Relaxed structures from a DFT study of the aqueous equilibrium [Co(H2O)6]²⁺ + CHN4⁻ ⇌ [Co(CHN4)(H2O)5]⁺ + H2O; ligand, in any protonation state: tetrazolate

They can include metastable forms and fragments. Learned potentials proposed many of the starting structures.

A dissolved species (1 C, 1 Co, 11 H, 4 N and 5 O atoms, charge +1, quartet), relaxed in B3LYP-D4 in a continuum of water:
22
pbc="F F F"
Co 0.05 -0.734 0.041
C 0.022 3.358 -0.488
N 0.677 2.207 -0.312
N -0.293 1.298 -0.233
N -1.473 1.859 -0.353
N -1.306 3.167 -0.518
H 0.506 4.328 -0.593
O -2.086 -0.914 -0.073
O 0.504 -2.788 0.297
O 2.131 -0.216 0.106
O 0.176 -1.05 -2.069
O -0.16 -0.716 2.169
H -2.409 0.007 -0.159
H -2.518 -1.272 0.72
H -0.105 -3.285 0.868
H 0.576 -3.309 -0.52
H 2.611 -0.411 0.927
H 2.127 0.761 0.018
H 1.066 -1.23 -2.413
H -0.171 -0.326 -2.615
H -0.589 0.078 2.526
H 0.664 -0.812 2.674

A dissolved species (1 C, 1 Co, 9 H, 4 N and 4 O atoms, charge +1, quartet), relaxed in B3LYP-D4 in a continuum of water:
19
pbc="F F F"
Co -0.144 -0.724 0.074
C 0.933 3.192 -0.281
N 0.048 2.219 -0.488
N 0.639 1.138 0.023
N 1.822 1.436 0.518
N 2.035 2.729 0.338
H 0.785 4.23 -0.576
O -1.416 -1.18 1.601
O 1.6 -1.516 0.913
O -1.896 0.252 -0.814
O -0.132 -1.947 -1.555
H -2.171 -0.08 -1.683
H -2.373 -1.15 1.435
H 1.516 -2.102 1.684
H 0.338 -2.795 -1.497
H -1.577 1.168 -0.968
H -1.249 -1.967 2.146
H 2.189 -0.789 1.187
H -0.948 -2.113 -2.057

A dissolved species (1 C, 1 Co, 11 H, 4 N and 5 O atoms, charge +1, quartet), relaxed in B3LYP-D4 in a continuum of water:
22
pbc="F F F"
Co -0.187 -0.215 -0.594
C 1.43 1.52 2.777
N 1.564 0.96 1.572
N 0.314 0.674 1.212
N -0.537 1.037 2.142
N 0.14 1.579 3.149
H 2.26 1.882 3.381
O 1.919 -0.287 -0.997
O -0.692 -1.01 -2.491
O -2.217 -0.011 0.085
O -0.153 -2.198 0.18
O -0.253 1.726 -1.501
H 2.312 -1.169 -1.091
H 2.317 0.099 -0.188
H 0.002 -0.963 -3.169
H -0.996 -1.933 -2.496
H -2.139 0.362 0.988
H -2.717 -0.837 0.183
H -0.165 -2.92 -0.47
H -0.854 -2.41 0.818
H -0.828 2.369 -1.055
H -0.519 1.745 -2.435

A dissolved species (1 C, 1 Co, 11 H, 4 N and 5 O atoms, charge +1, quartet), relaxed in B3LYP-D4 in a continuum of water:
22
pbc="F F F"
Co -0.551 -0.435 -0.171
C 2.596 1.942 1.02
N 1.532 1.184 1.3
N 1.102 0.784 0.104
N 1.859 1.268 -0.853
N 2.816 2.008 -0.304
H 3.207 2.442 1.769
O 0.536 -2.269 -0.17
O -2.266 -1.683 -0.324
O -0.052 -0.315 -2.273
O -1.857 1.236 -0.365
O -0.772 -0.405 1.965
H 1.492 -2.188 -0.321
H 0.445 -2.807 0.633
H -2.301 -2.252 -1.109
H -3.122 -1.225 -0.299
H -0.745 0.066 -2.836
H 0.693 0.322 -2.306
H -1.423 2.087 -0.541
H -2.456 1.398 0.383
H 0.007 0.102 2.274
H -0.738 -1.259 2.424

A dissolved species with 12 outer waters (1 C, 1 Co, 35 H, 4 N and 17 O atoms, charge +1, quartet), relaxed in B3LYP-D4 in a continuum of water:
58
pbc="F F F"
Co -0.113 -0.01 -0.368
C 1.464 2.376 2.712
N 1.365 2.08 1.416
N 0.515 1.054 1.365
N 0.112 0.748 2.572
N 0.694 1.559 3.445
H 2.086 3.172 3.118
O 1.869 -0.054 -1.212
O -0.825 -1.111 -2.092
O -2.121 0.052 0.343
O 0.228 -1.933 0.595
O -0.425 1.839 -1.376
H 2.426 -0.681 -0.684
H 2.312 0.832 -1.162
H -0.122 -1.227 -2.772
H -1.14 -2.009 -1.834
H -2.705 0.591 -0.236
H -2.576 -0.8 0.531
H -0.233 -2.634 0.08
H -0.169 -1.985 1.502
H -1.372 2.084 -1.333
H -0.22 1.791 -2.345
O -3.022 -2.401 1.218
H -2.422 -2.267 1.993
H -3.907 -2.564 1.577
O -1.575 -3.424 -0.852
H -1.671 -4.359 -1.086
H -2.239 -3.23 -0.147
O 2.974 -1.886 0.447
H 3.362 -2.68 0.051
H 2.027 -2.107 0.608
O -1.057 -1.734 2.979
H -0.714 -2.028 3.858
H -0.783 -0.783 2.918
O 2.794 2.473 -0.896
H 3.73 2.585 -0.67
H 2.299 2.485 -0.029
O 2.052 3.63 -3.308
H 2.87 3.701 -3.823
H 2.331 3.269 -2.433
O -2.45 0.522 -3.717
H -1.719 1.099 -4.009
H -1.988 -0.144 -3.162
O -0.066 -2.184 5.505
H 0.78 -2.657 5.54
H 0.159 -1.242 5.714
O 0.192 1.749 -4.033
H 0.898 2.429 -3.914
H 0.66 0.89 -4.106
O -3.225 1.799 -1.441
H -4.009 2.366 -1.462
H -3.128 1.401 -2.343
O 0.495 0.468 6.002
H -0.225 0.897 6.49
H 0.548 0.952 5.136
O 1.316 -0.793 -3.751
H 1.753 -0.577 -2.891
H 1.914 -1.386 -4.229
